Relaxed structures: I4mm Pb2ZrTiO6(110) [perovskite (100)] on F-43m BeTe(100)

1 cell of Pb2ZrTiO6(110) on 2 of BeTe(100), with [1-1-1] along [001]; the film is strained by −0.7% and −3.7% in the plane and +2.8% along its normal. The learned potential PET-MAD placed the film on the substrate, for up to three pairs of terminations. DFT then relaxed up to 6 Å on each side of the interface, with the rest of the substrate held and the rest of the film rigid, and the same atoms of each slab alone.

The interface (14 Be, 30 O, 10 Pb, 14 Te, 5 Ti and 5 Zr atoms), relaxed in r2SCAN+rVV10:
78
Lattice="3.9915 3.9915 0 -3.9915 3.9915 0 0 0 51.84" pbc="T T F"
Te -1.991 3.789 6.673
Te 1.998 4.192 6.675
Be -1.915 5.987 6.918
Be 0.003 0.01 8.137
Be 0.004 3.984 8.14
Te 0.015 1.995 9.596
Te -0.015 5.99 9.587
Be -1.996 1.996 10.993
Be 1.996 1.996 10.993
Te -1.996 3.992 12.404
Te 1.996 3.992 12.404
Be 0 0 13.816
Be 0 3.991 13.816
Te 0 1.996 15.227
Te 0 5.987 15.227
Be -1.996 1.996 16.638
Be 1.996 1.996 16.638
Te -1.996 3.992 18.049
Te 1.996 3.992 18.049
Be 0.002 3.983 19.464
Be 3.988 3.988 19.47
Te -0.004 1.992 20.875
Te -0.002 5.975 20.866
Be -1.99 5.951 22.32
Be 1.982 5.996 22.326
Te 2.027 3.972 23.636
Te -2.041 3.981 23.714
Be -0.154 2.648 26.157
O 1.265 1.993 26.418
O -1.569 2.109 26.479
Zr 1.994 4.14 26.581
Ti -2.25 4.151 26.644
O -0.116 4.154 26.592
O 0.001 7.55 26.667
O 2.001 3.872 28.64
O -2.123 4.114 28.555
Pb -0.06 6.279 28.778
Pb 0.095 2.269 28.978
O -1.946 2.003 30.633
O 0.034 4.108 30.616
O 1.792 2.133 30.702
O 3.889 3.892 30.667
Zr -1.993 4.125 30.773
Ti 2.005 4.144 30.796
O 1.898 4.027 32.694
O -2.087 4.024 32.796
Pb 0.171 2.278 32.949
Pb 0.178 6.292 32.962
O 1.927 2.018 34.739
O -0.095 3.962 34.729
O 0.036 0.042 34.76
O -2.142 2.151 34.754
Ti -1.972 4.151 34.916
Zr 2.028 4.155 34.91
O -2.094 4.027 36.825
O 1.904 4.024 36.926
Pb 0.178 2.301 37.092
Pb 0.171 6.269 37.079
O 1.85 2.151 38.884
O 0.036 4.034 38.89
O 3.897 3.962 38.859
O 1.927 6.01 38.87
Zr -1.964 4.155 39.04
Ti 2.02 4.151 39.046
Pb 0.07 2.299 41.033
O 1.893 4.07 40.992
O -2.029 3.944 41.097
Pb 0.204 6.197 41.073
O -0.055 3.544 43.009
O 1.48 6.099 43.047
Zr 2.081 4.104 43.123
O 0.08 0.456 43.18
Ti -1.947 4.16 43.167
O -1.588 6.004 43.169
O -1.834 3.798 45
Pb 0.077 2.478 45.129
O 1.576 4.228 45.113
Pb 0.372 6.218 45.106

The strained slab of I4mm Pb2ZrTiO6(110) [perovskite (100)] alone (30 O, 10 Pb, 5 Ti and 5 Zr atoms), relaxed in r2SCAN+rVV10:
50
Lattice="3.9915 3.9915 0 -3.9915 3.9915 0 0 0 32" pbc="T T F"
O 0.07 0.083 6.678
O 1.994 2.014 6.772
O -2.028 2.163 6.868
O -0.082 4.073 6.947
Zr 2.029 4.099 6.913
Ti -2.029 4.12 7.009
O -2.181 4.124 8.835
Pb 0.058 6.117 8.807
Pb 0.064 2.23 8.917
O 2.081 3.981 8.89
O 0.029 4.304 10.739
O -1.767 1.996 10.85
O 1.596 2.134 10.926
Zr -1.982 4.135 10.947
Ti 2.051 4.117 10.941
O -0.101 7.698 10.964
O 1.893 4.021 12.875
O -2.092 4.019 12.977
Pb 0.167 2.272 13.129
Pb 0.173 6.287 13.142
O 0.031 0.036 14.94
O 1.923 2.013 14.92
O -2.146 2.146 14.934
O -0.1 3.956 14.91
Ti -1.976 4.146 15.097
Zr 2.023 4.149 15.09
O -2.099 4.021 17.005
O 1.899 4.019 17.107
Pb 0.173 2.295 17.272
Pb 0.167 6.264 17.259
O 3.892 3.956 19.04
O 1.845 2.146 19.065
O 0.031 4.028 19.07
O 1.923 6.004 19.05
Zr -1.968 4.149 19.221
Ti 2.015 4.146 19.227
Pb 0.065 2.294 21.213
O 1.888 4.065 21.172
O -2.033 3.938 21.278
Pb 0.199 6.192 21.253
O -0.06 3.538 23.189
O 1.476 6.093 23.228
Zr 2.077 4.098 23.303
Ti -1.951 4.154 23.347
O -1.592 5.998 23.35
O 0.076 0.45 23.36
O -1.838 3.792 25.18
Pb 0.072 2.473 25.309
O 1.572 4.222 25.293
Pb 0.368 6.213 25.287

The interface (14 Be, 30 O, 10 Pb, 14 Te, 5 Ti and 5 Zr atoms), relaxed in r2SCAN+rVV10:
78
Lattice="3.9915 3.9915 0 -3.9915 3.9915 0 0 0 51.84" pbc="T T F"
Te -1.991 3.789 6.727
Te 1.998 4.192 6.729
Be -1.915 5.987 6.972
Be 0.003 0.01 8.192
Be 0.004 3.984 8.194
Te -0.015 5.99 9.641
Te 0.015 1.995 9.65
Be -1.996 1.996 11.047
Be 1.996 1.996 11.047
Te -1.996 3.992 12.459
Te 1.996 3.992 12.459
Be 0 0 13.87
Be 0 3.991 13.87
Te 0 1.996 15.281
Te 0 5.987 15.281
Be -1.996 1.996 16.692
Be 1.996 1.996 16.692
Te -1.996 3.992 18.103
Te 1.996 3.992 18.103
Be 0 0 19.512
Be -0.001 3.992 19.516
Te -0.004 1.994 20.906
Te -0.004 5.99 20.909
Be -1.998 2.006 22.334
Be 1.989 2 22.334
Te -2.056 3.995 23.729
Te 2.033 3.996 23.735
Be -0.011 4.01 25.07
O -0.064 4.069 26.54
Pb -1.964 2.127 26.802
Pb -1.695 6.189 26.829
O 0.191 7.538 26.866
O 2.116 4.186 28.512
O 0.396 1.823 28.594
O -1.96 3.435 28.749
Ti -3.852 3.969 28.709
Zr 0.105 3.929 28.796
O -0.393 5.888 28.775
O -0.015 7.813 30.691
O 0.047 3.819 30.802
Pb -1.761 2.043 30.926
Pb -1.722 6.036 30.876
O 0.031 1.954 32.738
O -1.851 3.768 32.733
O 2.007 3.845 32.718
O -0.041 5.814 32.708
Zr -3.839 3.946 32.889
Ti 0.149 3.938 32.895
O 0.024 3.815 34.803
O 0.022 7.813 34.905
Pb -1.725 2.089 35.057
Pb -1.702 6.087 35.071
O -0.041 1.823 36.838
O -1.984 3.845 36.848
O 2.14 3.768 36.863
O 0.031 5.945 36.868
Ti -3.843 3.938 37.025
Zr 0.152 3.946 37.019
O 0.024 7.807 38.933
O 0.021 3.822 39.035
Pb -1.702 2.096 39.201
Pb -1.725 6.081 39.188
O 0.141 1.967 40.992
O 2.038 3.93 40.97
Zr -3.836 3.962 41.039
O -0.037 5.826 41.007
O -1.827 3.727 41.055
Ti 0.172 3.966 41.053
O 0.12 3.866 43.079
O 0.089 7.87 43.129
Pb -1.776 2.129 43.237
Pb -1.781 6.009 43.363
Ti -3.849 3.979 44.959
O 0.149 1.858 45.136
O -1.919 3.887 45.059
O 2.213 3.893 45.15
Zr 0.185 3.977 45.068
O 0.111 5.989 45.126

The strained slab of I4mm Pb2ZrTiO6(110) [perovskite (100)] alone (30 O, 10 Pb, 5 Ti and 5 Zr atoms), relaxed in r2SCAN+rVV10:
50
Lattice="3.9915 3.9915 0 -3.9915 3.9915 0 0 0 32" pbc="T T F"
Pb -1.8 2.256 6.82
O -0.338 4.05 6.798
Pb -1.557 6.044 6.845
O 0.269 7.545 6.908
O 2.176 4.247 8.63
O 0.496 1.809 8.658
Zr 0.184 3.933 8.811
Ti -3.826 3.96 8.781
O -1.956 3.355 8.888
O -0.414 5.909 8.866
O 0.022 7.815 10.775
Pb -1.749 2.081 10.94
O 0.008 3.824 10.878
Pb -1.692 6.011 10.911
O 0.03 1.954 12.806
O -1.853 3.768 12.8
O 2.006 3.845 12.786
O -0.042 5.815 12.776
Zr -3.841 3.946 12.956
Ti 0.148 3.938 12.963
O 0.023 3.816 14.871
O 0.021 7.814 14.973
Pb -1.726 2.089 15.125
Pb -1.703 6.088 15.138
O -0.042 1.823 16.906
O -1.985 3.845 16.916
O 2.139 3.768 16.931
O 0.03 5.945 16.936
Ti -3.844 3.938 17.093
Zr 0.151 3.946 17.087
O 0.023 7.807 19.001
O 0.021 3.822 19.103
Pb -1.703 2.096 19.269
Pb -1.726 6.081 19.255
O 2.038 3.93 21.038
O 0.14 1.967 21.06
O -1.828 3.727 21.123
Zr -3.837 3.962 21.107
Ti 0.171 3.966 21.121
O -0.038 5.826 21.074
O 0.119 3.867 23.147
O 0.088 7.87 23.197
Pb -1.777 2.129 23.305
Pb -1.782 6.01 23.431
Ti -3.85 3.98 25.027
O -1.92 3.888 25.126
Zr 0.184 3.977 25.136
O 0.148 1.858 25.204
O 2.212 3.894 25.217
O 0.11 5.99 25.194
